Relaxed structures from a DFT study of a Si vacancy near the interface of SiO2 on Si(111)

They can include metastable forms and reference structures, such as a clean host or a free molecule. Learned potentials proposed many of the starting structures, and made any amorphous part.

A periodic cell (H6O85Si181, charge -1, net moment 1 μB), relaxed in r2SCAN:
272
Lattice="11.5491 0 0 0 13.3358 0 -0.2515 0.7446 30.4363" pbc="T T T"
Si 9.529 3.622 0.609
Si 7.58 0.187 0.65
Si 11.423 0.286 0.686
Si 1.941 3.452 0.727
Si 0.016 6.898 0.709
Si 3.74 6.925 0.701
Si 1.835 10.274 0.701
Si 5.591 10.333 0.686
Si 9.573 10.264 0.657
Si 3.759 0.388 0.762
Si 5.66 3.594 0.802
Si 7.606 6.849 0.828
Si 7.576 9.165 1.333
Si 7.624 2.451 1.397
Si 1.83 12.518 1.424
Si 11.451 2.503 1.451
Si 1.881 5.718 1.466
Si 9.597 5.814 1.49
Si 3.734 9.144 1.497
Si 11.473 9.134 1.468
Si 5.643 12.519 1.511
Si 9.523 12.473 1.467
Si 5.644 5.815 1.556
Si 3.803 2.497 1.737
Si 7.595 9.153 3.741
Si 7.621 2.464 3.785
Si 11.456 2.488 3.823
Si 1.852 5.772 3.832
Si 9.567 5.806 3.841
Si 3.751 9.144 3.846
Si 11.454 9.138 3.821
Si 1.827 12.493 3.802
Si 9.525 12.476 3.823
Si 5.665 5.818 3.89
Si 5.664 12.493 3.862
Si 3.772 2.483 4.028
Si 9.533 1.364 4.608
Si 7.618 4.694 4.59
Si 11.471 4.693 4.643
Si 1.824 8.012 4.598
Si 9.512 8.042 4.593
Si 5.687 8.053 4.621
Si 3.735 11.373 4.629
Si 7.596 11.357 4.598
Si 11.454 11.367 4.599
Si 1.808 1.357 4.658
Si 5.718 1.362 4.675
Si 3.758 4.718 4.71
Si 1.815 1.354 7.014
Si 5.705 1.358 7.017
Si 9.531 1.363 6.97
Si 3.758 4.712 7.037
Si 7.616 4.703 6.953
Si 11.465 4.699 6.991
Si 1.823 8.024 6.952
Si 5.682 8.044 6.982
Si 9.519 8.037 6.965
Si 3.744 11.368 6.991
Si 7.605 11.353 6.965
Si 11.449 11.364 6.96
Si 9.53 3.589 7.748
Si 7.62 0.233 7.772
Si 11.435 0.238 7.781
Si 3.757 0.255 7.788
Si 1.83 3.586 7.784
Si 5.699 3.593 7.761
Si 3.742 6.94 7.771
Si 7.598 6.923 7.769
Si 11.45 6.927 7.76
Si 1.811 10.242 7.751
Si 5.675 10.261 7.776
Si 9.529 10.254 7.768
Si 1.836 3.589 10.129
Si 5.707 3.596 10.102
Si 9.53 3.594 10.097
Si 3.732 6.922 10.119
Si 7.594 6.924 10.137
Si 11.455 6.923 10.123
Si 1.805 10.234 10.108
Si 5.676 10.253 10.138
Si 9.533 10.257 10.137
Si 7.612 13.572 10.122
Si 11.434 13.571 10.138
Si 3.76 0.256 10.155
Si 3.782 2.507 10.895
Si 7.62 2.463 10.882
Si 11.448 2.474 10.867
Si 1.818 5.802 10.943
Si 5.647 5.811 10.896
Si 9.531 5.816 10.895
Si 3.731 9.14 10.895
Si 7.609 9.153 10.928
Si 1.819 12.45 10.888
Si 5.689 12.471 10.935
Si 11.438 9.13 10.955
Si 9.509 12.469 10.962
Si -0.089 2.475 13.201
Si 3.806 2.532 13.244
Si 7.645 2.487 13.225
Si 5.639 5.798 13.244
Si 9.52 5.797 13.242
Si 3.722 9.133 13.242
Si 1.819 12.436 13.235
Si 1.81 5.784 13.322
Si 11.423 9.115 13.337
Si 7.617 9.155 13.294
Si 5.697 12.476 13.3
Si 9.492 12.482 13.337
Si 1.876 1.361 13.853
Si 5.717 1.394 14.016
Si 7.577 4.712 13.963
Si 5.662 8.036 13.955
Si 3.756 11.344 14.025
Si 9.562 1.394 14.08
Si 11.414 4.659 14.081
Si 1.823 8.005 14.101
Si 9.489 7.984 14.136
Si 11.418 11.362 14.073
Si 3.737 4.726 14.186
Si 7.585 11.353 14.194
Si 1.991 1.319 16.141
Si 7.793 4.575 16.235
Si 5.686 8.046 16.271
Si 5.744 1.429 16.357
Si 9.8 1.596 16.44
Si 11.37 4.382 16.442
Si 3.738 11.298 16.37
Si 11.378 11.354 16.431
Si 1.769 7.919 16.471
Si 9.423 7.904 16.529
Si 3.783 4.742 16.628
Si 7.601 11.423 16.616
O 10.352 3.119 16.895
Si 3.854 13.545 17.029
Si 5.843 3.683 17.087
Si 7.409 6.694 17.08
Si 1.748 10.216 17.095
Si 0.108 13.617 17.062
Si 7.734 0.486 17.154
Si 1.851 3.435 17.15
Si 11.355 6.719 17.223
Si 3.833 7.058 17.314
Si 9.495 10.143 17.288
Si 5.6 10.175 17.267
H 3.778 13.593 18.511
O 0.519 0.485 18.666
O 1.607 2.996 18.748
O 6.126 3.857 18.724
O 6.909 6.451 18.669
O 1.703 10.359 18.731
O 7.511 0.635 18.788
O 4.13 7.458 18.922
O 5.293 9.855 18.889
O 9.585 9.944 18.945
Si 1.194 1.659 19.555
Si 6.602 5.14 19.588
Si 0.153 6.855 19.552
Si 4.576 8.737 19.849
H 1.197 5.865 19.906
O 8.021 11.718 20.013
O 0.666 8.327 20.077
Si 1.67 9.605 20.149
Si 8.059 13.324 20.142
O 2.498 1.069 20.312
O 10.283 6.439 20.312
Si 8.939 10.428 20.341
O 9.551 0.512 20.419
O 7.993 4.854 20.375
Si 9.615 4.934 20.428
O 3.197 9.24 20.541
O 5.372 5.357 20.646
O 0.117 2.009 20.717
O 5.584 8.476 21.125
O 8.031 9.301 21.054
O 1.155 10.685 21.233
O 10.084 10.823 21.394
O 7.177 13.761 21.39
Si 10.676 0.97 21.467
O 4.76 1.393 21.536
Si 3.165 1.465 21.714
O 9.979 4.396 21.914
O -0.08 12.978 21.939
Si 6.756 9.155 22.038
Si -0.081 11.36 22
O 2.735 2.967 22.159
Si 5.248 5.501 22.246
Si 6.02 0.859 22.378
O 1.458 6.764 22.533
O 6.312 10.6 22.623
O 10.076 1.837 22.708
O 6.71 6.056 22.65
O 4.009 6.45 22.738
H 0.602 7.032 22.873
O 2.671 13.786 22.887
Si 10.457 3.385 23.058
O 5.15 4.098 23.051
O 0.475 3.51 23.294
O 5.551 12.964 23.287
O 6.607 1.977 23.373
O 7.18 8.374 23.421
O 0.005 10.904 23.54
Si 2.041 3.418 23.557
Si 2.618 6.348 23.587
Si 6.033 11.561 23.883
Si 7.089 6.859 23.982
Si 6.008 3.257 24.125
O 2.546 4.826 24.107
Si 2.289 0.729 24.441
O 9.799 3.875 24.443
O 8.473 6.275 24.632
O 2.377 2.318 24.694
O 0.761 13.643 24.701
O 7.247 4.031 24.781
O 4.821 11.048 24.817
Si 0.712 10.619 24.949
O 2.295 10.909 24.939
O 7.33 11.767 24.85
H 9.864 13.107 24.852
O 5.842 6.604 25.015
O 2.391 7.196 24.964
Si 8.646 4.727 25.152
O 5.035 2.846 25.35
O 0.575 9.055 25.278
O 3.319 13.262 25.395
Si 3.547 11.67 25.592
Si 11.101 13.09 25.628
O 0.008 11.578 26.047
Si 1.482 7.969 26.055
Si 7.538 11.992 26.442
Si 5.743 6.279 26.603
O 8.951 4.683 26.738
O 7.52 13.56 26.832
O 10.911 0.665 26.939
Si 5.088 3.26 26.911
O 0.362 7.154 26.929
O 8.941 11.311 26.884
O 5.794 4.719 27.01
O 7.036 7.056 27.139
O 4.364 6.82 27.216
O 2.484 8.62 27.155
O 3.754 11.432 27.183
O 6.365 11.271 27.261
O 3.628 3.32 27.577
O 5.92 2.146 27.72
O 10.905 3.189 27.806
O 10.641 9.391 27.781
O 1.54 1.794 27.889
O 8.49 2.389 27.918
Si 7.287 1.341 27.979
Si -0.06 1.69 28.03
Si 9.385 3.72 27.96
Si 10.92 7.8 28.047
Si 3.765 8.091 27.994
O 4.906 9.227 28.036
Si 5.021 10.836 28.003
O 9.48 7.067 28.054
Si 9.316 10.287 28.078
O 8.078 9.248 28.247
Si 7.981 7.635 28.277
Si 2.673 2.636 28.675
O 9.218 4.459 29.389
O 9.471 11.126 29.446
O 11.077 1.102 29.478
O 0.014 7.611 29.511
O 3.367 7.667 29.491
O 5.066 11.366 29.516
O 7.248 14.017 29.45
O 3.489 1.566 29.594
O 1.971 3.811 29.566
H 1.597 10.978 29.644
O 7.295 7.211 29.659
H 5.25 4.348 29.756

A periodic cell (H6O85Si181, charge -2), relaxed in r2SCAN:
272
Lattice="11.5491 0 0 0 13.3358 0 -0.2515 0.7446 30.4363" pbc="T T T"
Si 7.592 0.212 0.645
Si 9.538 3.638 0.579
Si 9.579 10.29 0.631
Si 5.588 10.365 0.643
Si 11.437 0.311 0.666
Si 1.947 3.483 0.749
Si 0.019 6.923 0.743
Si 3.752 6.95 0.748
Si 1.843 10.301 0.703
Si 3.77 0.419 0.78
Si 5.667 3.622 0.82
Si 7.602 6.873 0.837
Si 7.578 9.196 1.312
Si 7.637 2.476 1.392
Si 11.457 2.526 1.446
Si 1.841 12.546 1.427
Si 1.889 5.745 1.497
Si 9.597 5.828 1.486
Si 3.748 9.18 1.498
Si 11.479 9.167 1.47
Si 5.657 12.54 1.502
Si 9.539 12.497 1.452
Si 5.655 5.836 1.594
Si 3.812 2.526 1.758
Si 7.615 9.184 3.73
Si 7.647 2.49 3.786
Si 11.475 2.512 3.824
Si 9.586 5.827 3.844
Si 3.776 9.18 3.846
Si 11.478 9.17 3.824
Si 1.848 12.524 3.806
Si 9.551 12.501 3.815
Si 1.876 5.796 3.858
Si 5.688 5.841 3.925
Si 5.689 12.518 3.857
Si 3.795 2.511 4.048
Si 9.559 1.385 4.609
Si 7.647 4.713 4.608
Si 11.492 4.715 4.65
Si 1.854 8.043 4.596
Si 5.711 8.085 4.621
Si 9.538 8.071 4.582
Si 3.761 11.405 4.63
Si 7.625 11.384 4.594
Si 11.48 11.397 4.605
Si 1.829 1.384 4.667
Si 5.747 1.385 4.677
Si 3.782 4.741 4.741
Si 1.846 1.383 7.027
Si 5.741 1.383 7.023
Si 9.568 1.387 6.975
Si -0.048 4.722 7
Si 7.654 4.723 6.972
Si 1.87 8.057 6.951
Si 5.714 8.079 6.981
Si 9.561 8.072 6.958
Si 3.778 11.403 6.992
Si 7.642 11.386 6.964
Si 11.487 11.4 6.967
Si 3.793 4.733 7.07
Si -0.05 6.958 7.746
Si 7.636 6.959 7.746
Si 3.793 0.285 7.797
Si 7.658 0.262 7.784
Si 11.471 0.268 7.803
Si 1.862 3.609 7.813
Si 5.741 3.612 7.788
Si 9.573 3.608 7.765
Si 3.784 6.966 7.79
Si 1.851 10.272 7.753
Si 5.712 10.296 7.772
Si 9.568 10.289 7.77
Si 7.66 0.268 10.141
Si 5.757 3.613 10.138
Si 9.589 3.614 10.116
Si -0.023 6.956 10.106
Si 3.783 6.951 10.144
Si 7.64 6.965 10.102
Si 1.852 10.273 10.109
Si 5.719 10.294 10.133
Si 9.58 10.298 10.143
Si -0.068 0.27 10.166
Si 3.801 0.29 10.165
Si 1.877 3.608 10.166
Si 9.585 5.864 10.827
Si -0.055 2.498 10.942
Si 3.824 2.528 10.937
Si 7.685 2.49 10.922
Si 5.719 5.842 10.893
Si -0.061 9.159 10.94
Si 3.78 9.18 10.897
Si 7.653 9.189 10.91
Si 1.867 12.485 10.913
Si 5.73 12.506 10.947
Si 1.869 5.822 10.976
Si 9.555 12.508 10.994
Si 5.696 5.836 13.243
Si 9.595 5.862 13.153
Si 3.779 9.181 13.243
Si -0.015 2.487 13.297
Si 7.721 2.506 13.277
Si 3.844 2.559 13.29
Si -0.07 9.155 13.316
Si 7.665 9.199 13.273
Si 1.875 12.505 13.265
Si 5.736 12.513 13.313
Si 1.885 5.799 13.367
Si 9.543 12.535 13.381
Si 7.677 4.77 13.91
Si 5.721 8.073 13.947
Si 1.941 1.39 14.017
Si 5.772 1.432 14.033
Si -0.113 4.707 14.069
Si 1.882 8.041 14.072
Si 9.536 8.033 14.104
Si -0.072 11.392 14.063
Si 3.795 11.387 14.055
Si 9.634 1.435 14.207
Si 3.838 4.749 14.232
Si 7.623 11.384 14.191
Si 8.104 4.792 16.186
Si 2.011 1.545 16.311
Si 10.658 4.903 16.289
Si 5.717 8.071 16.262
Si 5.837 1.46 16.368
Si 1.914 7.952 16.427
Si -0.092 11.304 16.409
Si 3.78 11.398 16.407
Si 9.463 8.052 16.503
Si 9.795 1.33 16.617
Si 3.972 4.645 16.624
Si 7.577 11.377 16.613
Si 6.104 3.713 17.067
Si 7.499 6.835 17.126
Si 1.828 10.213 17.093
Si 0.259 13.504 17.069
Si 3.876 13.664 17.062
Si -0.123 6.96 17.162
Si 7.706 13.671 17.178
Si 3.924 6.966 17.274
Si 5.591 10.175 17.275
Si 9.518 10.228 17.271
Si 10.669 3.223 17.852
H 3.937 13.611 18.545
O 0.529 2.857 18.653
O 6.334 3.899 18.712
O 6.986 6.505 18.697
O 1.656 10.301 18.731
O 0.508 13.557 18.744
O 7.458 0.498 18.809
O 4.159 7.41 18.893
O 5.273 9.832 18.897
O 9.567 9.962 18.925
O 9.736 3.816 19.075
Si 0.942 1.564 19.536
Si 0.184 6.808 19.48
Si 6.644 5.199 19.621
H 1.274 5.85 19.782
Si 4.544 8.695 19.826
O 2.484 1.493 20.043
O 0.619 8.264 20.118
Si 1.623 9.547 20.144
O 7.976 11.631 20.139
O 10.34 6.223 20.152
Si 7.991 13.239 20.185
Si 9.555 4.806 20.339
Si 8.892 10.317 20.34
O 7.965 4.982 20.535
O 3.152 9.174 20.515
O 9.478 13.772 20.483
O 5.347 5.352 20.619
O 0.138 1.694 20.933
O 7.96 9.157 20.973
O 5.509 8.439 21.139
O 1.106 10.624 21.24
O 10.032 10.555 21.442
O 7.087 13.753 21.387
O 4.675 1.416 21.464
Si 3.077 1.616 21.538
Si 10.559 0.785 21.616
O 10.102 4.143 21.698
Si 6.716 9.108 22.004
O 2.704 3.089 22.11
Si -0.171 11.157 22.054
O 11.234 12.757 22.124
Si 5.181 5.479 22.221
Si 5.893 0.834 22.338
O 1.373 6.74 22.596
O 6.359 10.593 22.555
O 2.503 13.862 22.628
O 6.613 6.066 22.665
O 3.919 6.387 22.733
O 9.972 1.728 22.809
H 0.556 7.099 22.947
Si 10.43 3.286 23.003
O 5.111 4.069 23.021
O 5.425 12.894 23.192
O 0.433 3.353 23.344
O 6.463 1.904 23.397
O 7.119 8.374 23.421
Si 2.009 3.386 23.544
Si 2.552 6.307 23.621
O -0.038 10.658 23.572
Si 6.011 11.535 23.812
Si 7.009 6.865 23.988
Si 5.946 3.236 24.116
Si 2.259 0.668 24.237
O 2.448 4.791 24.156
O 9.744 3.959 24.291
O 2.432 2.231 24.594
O 8.394 6.279 24.626
O 0.751 13.583 24.6
O 7.22 3.986 24.74
O 4.825 10.941 24.736
O 7.284 11.815 24.8
O 2.289 10.758 24.909
H 9.869 13.057 24.877
O 5.78 6.611 25.041
O 2.376 7.152 25.01
Si 0.7 10.507 24.978
Si 8.602 4.724 25.097
O 3.306 13.144 25.118
O 4.983 2.899 25.367
O 0.53 8.968 25.379
Si 3.541 11.586 25.478
Si 11.138 13.056 25.597
O 0.049 11.55 26.032
Si 1.465 7.891 26.122
Si 7.524 11.986 26.399
Si 5.739 6.285 26.631
O 8.964 4.657 26.673
O 8.92 11.274 26.835
O 7.527 13.544 26.827
Si 5.096 3.284 26.929
O 11.001 13.988 26.901
O 5.84 4.724 27.029
O 0.348 7.077 26.999
O 7.035 7.078 27.135
O 3.758 11.461 27.085
O 2.46 8.57 27.207
O 6.352 11.258 27.213
O 4.369 6.801 27.278
O 3.652 3.377 27.619
O 5.923 2.136 27.695
O 10.913 3.179 27.753
O 10.619 9.365 27.778
O 1.573 1.835 27.891
O 8.497 2.382 27.871
Si 9.393 3.712 27.916
Si 7.293 1.337 27.962
Si -0.025 1.696 28.005
Si 3.764 8.084 28.032
O 4.875 9.25 28.008
Si 4.996 10.858 27.954
O 9.457 7.054 28.099
Si 10.902 7.779 28.083
Si 9.304 10.283 28.06
Si 7.961 7.641 28.296
O 8.064 9.253 28.262
Si 2.688 2.678 28.7
O 9.23 4.444 29.351
O 9.474 11.146 29.413
O 7.261 14.036 29.442
O 11.096 1.118 29.452
O 0.006 7.629 29.542
O 3.396 7.685 29.536
O 5.038 11.398 29.467
O 3.503 1.606 29.611
O 1.972 3.848 29.583
H 1.607 11.009 29.645
O 7.253 7.221 29.668
H 5.249 4.391 29.774

A periodic cell (H6O85Si181, charge -2), relaxed in r2SCAN:
272
Lattice="11.5491 0 0 0 13.3358 0 -0.2515 0.7446 30.4363" pbc="T T T"
Si 7.603 0.184 0.645
Si 9.544 3.615 0.577
Si 9.578 10.254 0.64
Si 11.433 0.275 0.681
Si 1.954 3.441 0.724
Si 0.021 6.888 0.714
Si 3.756 6.93 0.746
Si 1.85 10.26 0.704
Si 5.595 10.329 0.666
Si 3.774 0.376 0.762
Si 5.672 3.587 0.802
Si 7.614 6.845 0.834
Si 7.583 9.16 1.323
Si 7.643 2.446 1.386
Si 11.461 2.494 1.44
Si 1.844 12.505 1.419
Si 1.891 5.707 1.466
Si 9.605 5.798 1.482
Si 3.752 9.147 1.522
Si 11.482 9.125 1.459
Si 5.664 12.509 1.5
Si 9.538 12.458 1.465
Si 5.661 5.803 1.571
Si 3.817 2.485 1.734
Si 7.619 9.136 3.731
Si 7.647 2.445 3.778
Si 11.477 2.468 3.817
Si 1.873 5.748 3.831
Si 9.587 5.78 3.833
Si 11.477 9.116 3.813
Si 1.852 12.47 3.799
Si 9.551 12.453 3.823
Si 5.691 5.796 3.902
Si 3.781 9.127 3.866
Si 5.692 12.469 3.854
Si 3.795 2.461 4.025
Si 1.833 1.332 4.647
Si 9.559 1.342 4.602
Si 7.646 4.669 4.59
Si 11.493 4.671 4.639
Si 1.849 7.987 4.593
Si 5.725 8.03 4.624
Si 9.538 8.018 4.576
Si 7.625 11.333 4.596
Si 11.481 11.339 4.593
Si 3.765 11.353 4.633
Si 5.746 1.337 4.662
Si 3.783 4.694 4.707
Si 1.864 7.986 6.948
Si 9.564 8.005 6.948
Si 1.846 1.318 7.003
Si 5.737 1.322 7.007
Si 9.562 1.331 6.967
Si -0.053 4.667 6.989
Si 3.793 4.68 7.032
Si 7.653 4.67 6.951
Si 5.745 8.009 6.985
Si 3.785 11.332 6.996
Si 7.642 11.318 6.963
Si 11.485 11.324 6.953
Si 5.736 3.557 7.748
Si 9.563 3.558 7.749
Si 1.85 10.199 7.743
Si 3.792 0.219 7.777
Si 7.652 0.196 7.765
Si 11.47 0.198 7.766
Si 1.864 3.549 7.77
Si -0.063 6.896 7.758
Si 3.801 6.912 7.75
Si 7.666 6.883 7.783
Si 5.72 10.222 7.785
Si 9.568 10.212 7.76
Si 1.871 3.544 10.112
Si 5.747 3.55 10.088
Si 9.569 3.552 10.098
Si -0.042 6.887 10.125
Si 3.821 6.894 10.092
Si 1.85 10.178 10.101
Si 9.575 10.203 10.131
Si -0.079 13.517 10.12
Si 3.797 13.543 10.143
Si 7.652 13.524 10.116
Si 7.7 6.861 10.161
Si 5.735 10.203 10.153
Si -0.071 2.42 10.839
Si 7.655 2.416 10.87
Si 3.818 2.459 10.871
Si 1.899 5.78 10.868
Si 5.736 5.77 10.873
Si 3.783 9.098 10.9
Si 7.671 9.089 10.948
Si 1.854 12.393 10.865
Si 5.728 12.426 10.932
Si 9.636 5.742 10.981
Si -0.067 9.091 10.97
Si 9.549 12.413 10.951
Si -0.057 2.388 13.165
Si 7.671 2.408 13.21
Si 3.824 2.481 13.213
Si 1.948 5.765 13.212
Si 5.792 5.757 13.218
Si 1.848 12.35 13.207
Si 3.777 9.079 13.254
Si 7.697 9.082 13.323
Si 5.726 12.423 13.3
Si 9.53 12.445 13.319
Si 9.723 5.678 13.376
Si -0.079 9.081 13.367
Si 1.893 1.268 13.787
Si 5.722 1.349 14.011
Si 7.708 4.626 13.965
Si 5.724 7.982 13.961
Si 3.782 11.295 14.026
Si 9.572 1.338 14.091
Si 0.186 4.518 14.127
Si 3.864 4.716 14.079
Si 1.87 7.952 14.098
Si -0.111 11.337 14.11
Si 9.581 7.895 14.196
Si 7.625 11.296 14.184
Si 1.771 1.422 16.063
Si 1.302 3.765 16.185
Si 7.7 4.481 16.256
Si 5.706 8.009 16.28
Si 5.639 1.379 16.355
Si 9.454 1.663 16.425
Si 3.679 11.367 16.373
Si 3.603 4.751 16.475
Si 1.828 7.995 16.486
Si 11.334 11.456 16.488
Si 9.521 7.822 16.599
Si 7.547 11.32 16.604
Si 3.659 13.65 16.999
Si -0.122 0.484 17.051
Si 5.681 3.635 17.084
Si 7.452 6.661 17.101
Si 1.707 10.284 17.104
Si 7.614 13.673 17.093
Si 5.537 10.167 17.243
Si 3.837 7.054 17.305
Si 9.491 10.107 17.292
Si -0.003 6.885 17.502
Si 0.114 4.429 18.078
H 3.616 13.653 18.481
O 0.36 0.847 18.621
O 7.478 0.526 18.741
O 6.002 3.874 18.71
O 6.895 6.438 18.676
O 1.637 10.335 18.749
O 10.227 4.354 18.912
O 4.092 7.461 18.935
O 5.243 9.863 18.873
O 9.543 9.893 18.951
O 1.071 3.481 19.082
Si 0.992 1.95 19.616
Si 6.579 5.118 19.576
Si 0.093 7.126 19.794
Si 4.527 8.758 19.844
O 8.036 11.685 20.077
Si 8.005 13.294 20.128
O 2.452 1.465 20.152
H 1.096 6.116 20.221
Si 1.649 9.755 20.239
O 8.011 4.806 20.29
Si 9.617 5.028 20.273
O 10.165 6.576 20.343
O 0.559 8.56 20.445
Si 8.937 10.378 20.358
O 9.462 0.549 20.469
O 3.169 9.301 20.561
O 5.386 5.349 20.674
O 0.069 1.938 20.938
O 5.538 8.51 21.123
O 8.015 9.271 21.092
O 1.218 10.962 21.234
O 7.051 13.741 21.32
O 10.13 10.722 21.372
O 4.683 1.46 21.503
Si 10.524 0.967 21.595
Si 3.089 1.639 21.619
O 10.147 4.302 21.61
Si 6.705 9.193 22.035
Si -0.118 11.369 22.041
O 11.223 12.962 22.146
O 2.725 3.125 22.163
Si 5.939 0.894 22.331
Si 5.222 5.518 22.265
O 6.304 10.674 22.565
O 2.529 0.574 22.732
O 6.668 6.11 22.682
O 3.959 6.443 22.744
O 1.391 6.854 22.679
O 9.916 1.912 22.776
Si 10.434 3.457 22.938
H 0.71 7.425 23.037
O 5.131 4.13 23.094
O 6.58 2.004 23.306
O 0.432 3.474 23.323
O 5.481 13.01 23.267
O 7.05 8.448 23.46
O 0.01 10.784 23.532
Si 2 3.465 23.574
Si 2.598 6.385 23.65
Si 6.011 11.61 23.842
Si 6.987 6.934 24.019
Si 6.013 3.261 24.122
O 9.757 4.167 24.209
O 2.47 4.867 24.168
Si 2.25 0.751 24.33
O 2.379 2.325 24.658
O 8.363 6.386 24.699
O 0.745 13.643 24.667
O 7.254 4.037 24.775
O 4.817 11.044 24.769
O 7.305 11.82 24.815
H 9.855 13.091 24.85
O 2.294 10.86 24.933
O 5.74 6.642 25.041
O 2.452 7.229 25.04
Si 0.711 10.577 24.955
Si 8.62 4.82 25.107
O 3.301 13.245 25.225
O 5.064 2.806 25.349
O 0.567 9.02 25.31
Si 3.539 11.674 25.531
Si 11.102 13.083 25.608
O 0.013 11.57 26.023
Si 1.482 7.958 26.109
Si 7.53 12.008 26.413
Si 5.688 6.281 26.625
O 9.019 4.68 26.667
O 8.924 11.298 26.85
O 7.531 13.571 26.818
Si 5.085 3.24 26.906
O 0.352 7.125 26.949
O 10.921 13.984 26.927
O 5.761 4.713 26.991
O 3.759 11.497 27.13
O 6.998 7.035 27.151
O 2.443 8.633 27.226
O 6.356 11.293 27.233
O 4.328 6.814 27.281
O 3.62 3.289 27.557
O 5.922 2.143 27.734
O 10.922 3.171 27.779
O 10.617 9.375 27.765
O 1.546 1.764 27.896
O 8.488 2.414 27.856
Si 9.408 3.726 27.915
Si 7.303 1.351 27.967
Si -0.055 1.671 28.025
O 9.453 7.058 28.043
Si 3.752 8.114 28.029
O 4.886 9.257 27.976
Si 5.004 10.867 27.968
Si 10.897 7.786 28.05
Si 9.293 10.278 28.054
O 8.051 9.242 28.212
Si 7.956 7.63 28.271
Si 2.679 2.614 28.675
O 9.236 4.455 29.35
O 9.453 11.115 29.422
O 7.296 14.029 29.438
O 11.066 1.091 29.469
O -0.008 7.603 29.51
O 3.394 7.721 29.536
O 5.046 11.365 29.493
O 3.504 1.551 29.588
O 1.982 3.796 29.558
H 1.629 10.956 29.646
O 7.285 7.217 29.661
H 5.26 4.353 29.755
